Relaxed structures from a DFT study of interstitial O in amorphous Ga2O3

They can include metastable forms and reference structures, such as a clean host or a free molecule. Learned potentials proposed many of the starting structures, and made any amorphous part.

A periodic cell (Ga72O109, charge -2), relaxed in HSE06:
181
Lattice="12.8654 0 0 0 12.8654 0 0 0 12.8654" pbc="T T T"
Ga 10.73 6.167 0.149
O 5.017 11.248 0.102
Ga 5.876 4.192 0.322
O 6.447 7.005 0.255
O 0.416 12.139 0.411
O 3.341 0.961 0.501
Ga 6.81 11.101 0.473
O 1.759 6.269 0.59
O 12.3 9.331 0.581
Ga 6.999 1.294 0.694
Ga 7.972 6.302 0.82
Ga 1.849 2.02 1.02
Ga 2.173 8.018 1.022
Ga 11.516 11.244 1.007
O 2.551 3.819 1.114
Ga 5.309 8.089 1.161
O 9.882 10.02 1.187
O 8.373 2.301 1.257
Ga 4.304 12.442 1.302
O 12.737 4.182 1.415
Ga 11.353 1.509 1.752
O 5.858 0.512 1.929
O 3.712 7.65 1.92
O 10.97 6.258 1.952
O 10.656 12.726 1.978
O 0.326 1.583 2.087
O 5.461 4.054 2.142
Ga 1.444 5.175 2.057
O 5.974 9.509 2.052
O 7.622 11.421 2.147
Ga 12.261 8.955 2.389
O 8.314 5.582 2.462
Ga 8.616 9.908 2.526
O 1.148 8.353 2.609
O 10.614 2.88 2.718
O 8.379 8.113 2.674
Ga 11.562 4.625 2.802
O 12.224 10.768 2.828
O 3.744 11.543 2.781
Ga 3.772 3.697 2.917
O 2.663 2.204 3.049
O 5.865 6.713 3.015
O 3 5.365 3.25
Ga 6.77 4.906 3.26
Ga 9.878 6.831 3.385
Ga 6.807 12.716 3.421
O 0.324 5.385 3.56
Ga 4.116 6.901 3.623
Ga 9.928 12.396 3.622
Ga 9.069 2.508 3.723
O 11.15 8.309 3.721
Ga 5.315 9.868 3.714
O 8.509 0.68 3.785
Ga 1.036 1.762 3.772
O 7.401 3.236 3.882
O 9.461 10.674 3.996
Ga 7.3 7.395 4.137
O 10.507 5.165 4.207
O 3.839 8.837 4.21
Ga 1.997 8.904 4.158
Ga 2.74 11.952 4.188
O 1.197 0.047 4.315
Ga 12.735 11.55 4.442
O 6.058 11.359 4.513
O 11.341 0.064 4.681
O 5.811 0.903 4.732
O 4.506 3.61 4.725
O 1.58 10.562 4.711
O 6.404 8.787 4.911
O 12.803 2.53 5.006
O 6.912 5.68 4.993
O 9.015 7.334 4.965
Ga 10.449 9.482 5.018
Ga 6.083 2.628 5.054
Ga 0.671 6.095 5.222
O 9.979 2.734 5.382
O 1.691 7.603 5.403
O 4.093 6.522 5.502
O 11.928 10.39 5.719
Ga 11.326 1.554 5.823
O 3.596 12.178 5.81
Ga 10.66 4.577 5.926
Ga 3.645 4.786 5.878
O 1.754 4.673 5.953
Ga 5.445 12.389 5.987
O 12.049 6.218 6.29
Ga 7.559 4.958 6.53
O 9.376 9.268 6.459
Ga 0.675 3.322 6.556
O 6.732 3.286 6.589
Ga 3.259 7.726 6.689
Ga 6.413 8.86 6.714
O 9.306 5.379 6.857
Ga 9.231 7.335 6.854
O 11.807 3.655 7.123
Ga 2.573 11.324 7.106
O 1.435 1.816 7.216
O 3.06 9.539 7.158
O 7.487 7.593 7.449
O 5.952 10.494 7.39
O 6.277 0.138 7.466
O 11.566 0.69 7.465
Ga 12.566 10.35 7.477
O 8.983 11.701 7.46
O 4.145 4.635 7.624
O 0.89 11.744 7.615
O 5.003 8.061 7.761
O 0.331 8.642 7.828
Ga 12.059 7.093 7.977
O 4.572 2.068 8.075
Ga 5.691 3.67 8.129
O 9.032 1.749 8.18
O 6.796 5.205 8.192
O 2.424 6.893 8.154
O 10.398 7.806 8.213
Ga 9.621 9.91 8.165
Ga 9.903 0.211 8.273
Ga 2.827 2.295 8.337
Ga 7.311 11.605 8.269
O 3.686 11.695 8.545
Ga 4.421 9.854 8.632
Ga 0.202 0.835 8.673
Ga 6.166 6.828 8.727
O 11.226 10.629 8.685
Ga 11.53 3.949 9.005
Ga 5.893 1.066 9.108
O 2.132 3.83 9.06
O 12.385 5.639 9.119
Ga 1.713 8.371 9.113
Ga 3.142 5.458 9.163
O 8.058 9.998 9.175
O 6.674 2.764 9.443
O 12.633 2.532 9.513
Ga 8.584 2.869 9.493
O 2.025 1.102 9.597
O 9.872 4.124 9.644
O 4.794 6.058 9.835
O 7.13 12.698 9.802
O 3.095 9.232 9.866
O 9.831 12.426 10.028
Ga 3.169 12.572 10.046
O 12.519 12.801 10.229
O 0.487 7.838 10.322
O 5.371 10.183 10.267
O 6.751 7.566 10.358
O 4.61 0.766 10.534
Ga 6.991 9.376 10.525
Ga 11.311 11.252 10.536
Ga 1.323 2.903 10.603
O 2.274 5.858 10.825
Ga 0.379 6.043 10.776
Ga 8.468 0.231 11.031
O 0.084 10.3 10.973
O 10.502 9.384 11.13
O 8.663 2.096 11.249
O 3.063 3.207 11.448
O 0.293 4.294 11.438
O 2.795 11.506 11.435
Ga 5.356 6.818 11.472
Ga 12.204 8.685 11.581
Ga 3.882 9.904 11.563
Ga 4.184 1.86 11.924
Ga 12.399 0.472 12.018
O 12.04 6.835 12.036
O 0.861 1.905 12.243
O 7.649 9.805 12.231
Ga 2.826 4.93 12.348
O 4.579 8.327 12.258
Ga 1.24 10.87 12.261
O 10.976 11.999 12.256
O 4.642 5.301 12.447
Ga 9.384 9.14 12.526
O 5.778 2.422 12.649
O 7.559 12.694 12.582
Ga 8.934 3.274 12.672
Ga 12.126 3.489 12.675
O 10.426 4.375 12.679
O 7.613 4.648 12.747
O 11.257 1.854 12.808
O 9.266 7.268 12.795
O 2.304 9.48 12.841
